Relaxed crystal structures

YbAgSb (Pnma), relaxed in r2SCAN+rVV10:
{"group": "Pnma", "cell": {"a": 7.502, "b": 4.505, "c": 8.455}, "sites": [["Yb", "4c", 0.0258, 0.25, 0.1979], ["Ag", "4c", 0.1412, 0.25, 0.5663], ["Sb", "4c", 0.2509, 0.25, 0.8875]]}

BaAgSb (P4/nmm), relaxed in r2SCAN+rVV10:
{"group": "P4/nmm", "origin": 2, "cell": {"a": 4.91, "c": 7.672}, "sites": [["Ag", "2a", 0.75, 0.25, 0], ["Ba", "2c", 0.25, 0.25, 0.309], ["Sb", "2c", 0.25, 0.25, 0.7849]]}

CsAg2InSb2 (P-3m1), relaxed in r2SCAN+rVV10:
{"group": "P-3m1", "cell": {"a": 4.667, "c": 9.413}, "sites": [["Cs", "1a", 0, 0, 0], ["In", "1b", 0, 0, 0.5], ["Ag", "2d", "1/3", "2/3", 0.6321], ["Sb", "2d", "1/3", "2/3", 0.2849]]}

BaAg2CdSb2 (R-3m), relaxed in r2SCAN+rVV10:
{"group": "R-3m", "cell": {"a": 4.777, "c": 50.242}, "sites": [["Ba", "6c", 0, 0, 0.0802], ["Cd", "6c", 0, 0, 0.3122], ["Ag", "6c", 0, 0, 0.1539], ["Ag", "6c", 0, 0, 0.4685], ["Sb", "6c", 0, 0, 0.3714], ["Sb", "6c", 0, 0, 0.21]]}

BaAg4Sn2Sb2 (I4/mmm), relaxed in r2SCAN+rVV10:
{"group": "I4/mmm", "cell": {"a": 4.641, "c": 20.572}, "sites": [["Ba", "2a", 0, 0, 0], ["Ag", "8g", 0, 0.5, 0.1524], ["Sn", "4e", 0, 0, 0.2463], ["Sb", "4e", 0, 0, 0.4279]]}

RaAg4Sn2Sb2 (I4/mmm), relaxed in r2SCAN+rVV10:
{"group": "I4/mmm", "cell": {"a": 4.69, "c": 20.668}, "sites": [["Ra", "2a", 0, 0, 0], ["Ag", "8g", 0, 0.5, 0.1551], ["Sn", "4e", 0, 0, 0.2486], ["Sb", "4e", 0, 0, 0.4235]]}

BaAg2CdSb2 (R-3m), relaxed in r2SCAN+rVV10:
{"group": "R-3m", "cell": {"a": 4.714, "c": 51.559}, "sites": [["Ba", "6c", 0, 0, 0.0738], ["Ag", "6c", 0, 0, 0.3117], ["Ag", "6c", 0, 0, 0.161], ["Cd", "6c", 0, 0, 0.4709], ["Sb", "6c", 0, 0, 0.3662], ["Sb", "6c", 0, 0, 0.2168]]}

LiLaAg2Sb2 (P-3m1), relaxed in PBE:
{"group": "P-3m1", "cell": {"a": 4.687, "c": 7.501}, "sites": [["La", "1a", 0, 0, 0], ["Li", "1b", 0, 0, 0.5], ["Ag", "2d", "1/3", "2/3", 0.6505], ["Sb", "2d", "1/3", "2/3", 0.2474]]}

BaAg2CdSb2 (P21/m), relaxed in r2SCAN+rVV10:
{"group": "P2_1/m", "cell": {"a": 4.612, "b": 4.557, "c": 15.288, "beta": 91.29}, "sites": [["Ba", "2e", 0.2271, 0.25, 0.1864], ["Ag", "2e", 0.7424, 0.25, 0.3851], ["Ag", "2e", 0.7596, 0.25, 0.6154], ["Cd", "2e", 0.2508, 0.25, 0.5013], ["Sb", "2e", 0.701, 0.25, 0.0021], ["Sb", "2e", 0.2676, 0.25, 0.7211]]}

KAg2InSb2 (P21/m), relaxed in PBE:
{"group": "P2_1/m", "cell": {"a": 4.805, "b": 4.632, "c": 16.127, "beta": 92.33}, "sites": [["K", "2e", 0.2011, 0.25, 0.1851], ["Ag", "2e", 0.8115, 0.25, 0.3785], ["Ag", "2e", 0.7752, 0.25, 0.6201], ["In", "2e", 0.2685, 0.25, 0.5047], ["Sb", "2e", 0.6807, 0.25, 0.0038], ["Sb", "2e", 0.2931, 0.25, 0.7123]]}

RaAg2CdSb2 (P21/m), relaxed in r2SCAN+rVV10:
{"group": "P2_1/m", "cell": {"a": 4.658, "b": 4.598, "c": 15.66, "beta": 91.58}, "sites": [["Ra", "2e", 0.2222, 0.25, 0.1881], ["Ag", "2e", 0.741, 0.25, 0.39], ["Ag", "2e", 0.7609, 0.25, 0.6107], ["Cd", "2e", 0.2508, 0.25, 0.5009], ["Sb", "2e", 0.6975, 0.25, 0.0015], ["Sb", "2e", 0.2702, 0.25, 0.7122]]}

RaAg2HgSb2 (P21/m), relaxed in r2SCAN+rVV10:
{"group": "P2_1/m", "cell": {"a": 4.671, "b": 4.584, "c": 15.827, "beta": 91.61}, "sites": [["Ra", "2e", 0.2207, 0.25, 0.1875], ["Ag", "2e", 0.7407, 0.25, 0.3848], ["Ag", "2e", 0.7624, 0.25, 0.6169], ["Hg", "2e", 0.2508, 0.25, 0.4975], ["Sb", "2e", 0.6961, 0.25, 0.0016], ["Sb", "2e", 0.2719, 0.25, 0.7158]]}
